Relaxed structures: In0.6875Ga0.3125As/In0.375Al0.625As on In0.5Al0.5As(001)

Each layer is strained to the substrate's lattice, and an alloy is one quasirandom cell.

Bulk In0.375Al0.625As, strained in its (001) plane (In0.375Al0.625As), relaxed in r2SCAN+rVV10:
{"group": "Pm", "cell": {"a": 8.31, "b": 8.31, "c": 11.514, "beta": 90.0}, "sites": [["Al", "1a", 0.5037, 0, 0.0576], ["Al", "1b", 0.5038, 0.5, 0.058], ["Al", "1b", 0.504, 0.5, 0.567], ["Al", "1b", 0.9964, 0.5, 0.0587], ["Al", "2c", 0.2541, 0.2537, 0.8174], ["Al", "2c", 0.7459, 0.2537, 0.3078], ["Al", "2c", 0.7467, 0.2538, 0.8166], ["As", "1a", 0.2495, 0, 0.4375], ["As", "1a", 0.263, 0, 0.9323], ["As", "1a", 0.7368, 0, 0.9278], ["As", "1a", 0.7495, 0, 0.4221], ["As", "1b", 0.2502, 0.5, 0.9417], ["As", "1b", 0.2623, 0.5, 0.4475], ["As", "1b", 0.7361, 0.5, 0.432], ["As", "1b", 0.7501, 0.5, 0.9373], ["As", "2c", 0.5017, 0.2631, 0.6955], ["As", "2c", 0.5122, 0.2501, 0.1755], ["As", "2c", 0.9882, 0.2631, 0.1852], ["As", "2c", 0.9992, 0.25, 0.7052], ["In", "1a", 0.5049, 0, 0.5671], ["In", "1a", 0.9943, 0, 0.567], ["In", "1a", 0.9965, 0, 0.058], ["In", "1b", 0.9946, 0.5, 0.5671], ["In", "2c", 0.2542, 0.2544, 0.3075]]}

A superlattice of the two layers (15 Al, 48 As, 6 Ga and 27 In atoms), relaxed in r2SCAN:
96
Lattice="8.3099 0 0 0 8.3099 0 0 0 35.3669" pbc="T T T"
In 0.006 4.207 0.682
In 4.152 4.203 0.729
In 0.006 8.261 0.744
Ga 4.152 8.265 0.704
As 6.247 4.164 2.246
As 2.198 8.281 2.207
As 6.115 8.292 2.189
As 2.066 4.176 2.265
In 2.118 2.071 3.791
In 6.194 2.07 3.788
In 2.121 6.234 3.837
In 6.194 6.234 3.791
As -0.001 2.065 5.319
As 8.29 6.245 5.312
As 4.157 2.181 5.439
As 4.182 6.131 5.434
Ga 4.175 4.17 6.902
In 8.285 4.167 6.885
In 4.177 8.302 6.879
In 8.282 8.299 6.885
As 2.178 4.25 8.334
As 6.126 4.152 8.422
As 2.076 8.217 8.394
As 6.227 0.005 8.481
In 2.107 2.085 9.811
Ga 6.19 2.077 9.817
Ga 2.115 6.232 9.801
Ga 6.2 6.234 9.809
As 0.004 6.209 11.115
As 8.205 2.101 11.194
As 4.157 6.324 11.229
As 4.247 1.983 11.307
In 4.176 4.17 12.728
Ga 4.179 8.296 12.736
In 8.292 8.292 12.708
In 8.286 4.174 12.753
As 2.172 0.015 14.173
As 6.143 8.301 14.219
As 2.091 4.137 14.266
As 6.216 4.157 14.316
In 2.117 2.057 15.832
In 6.194 2.055 15.846
In 2.118 6.251 15.77
In 6.194 6.252 15.827
As 0.016 6.166 17.308
As 0.005 2.144 17.382
As 4.139 6.245 17.424
As 4.151 2.06 17.498
Al 0.006 4.191 18.745
Al 4.151 4.187 18.777
In 0.006 8.276 18.841
Al 4.15 8.272 18.813
As 2.073 4.258 20.123
As 6.238 4.261 20.112
As 2.197 8.209 20.277
As 6.115 8.207 20.265
In 6.196 2.122 21.642
In 2.115 2.122 21.653
Al 2.109 6.188 21.661
Al 6.202 6.189 21.655
As -0.001 6.222 22.965
As 8.308 2.073 23.14
As 4.157 6.108 23.08
As 4.159 2.181 23.255
In 0 4.192 24.628
Al 4.157 4.185 24.626
In 0 8.259 24.626
In 4.157 8.262 24.625
As 2.189 4.168 26.091
As 6.123 4.168 26.093
As 2.077 8.303 26.215
As 6.234 8.303 26.216
Al 2.109 2.119 27.493
Al 6.203 2.119 27.493
Al 2.11 6.197 27.485
Al 6.203 6.197 27.485
As 0.001 2.209 28.807
As 0.001 6.1 28.756
As 4.156 2.088 28.915
As 4.156 6.224 28.867
In 0 8.284 30.2
Al 4.157 8.282 30.236
Al 0 4.187 30.283
Al 4.156 4.187 30.265
As 2.094 4.255 31.634
As 6.218 4.254 31.637
As 2.172 8.214 31.655
As 6.14 8.215 31.659
In 2.116 2.074 33.107
In 6.195 2.074 33.115
Al 2.11 6.243 33.104
Al 6.202 6.243 33.107
As 0.002 6.253 34.41
As 4.154 6.313 34.525
As 0.005 2.063 34.602
As 4.151 1.992 34.718
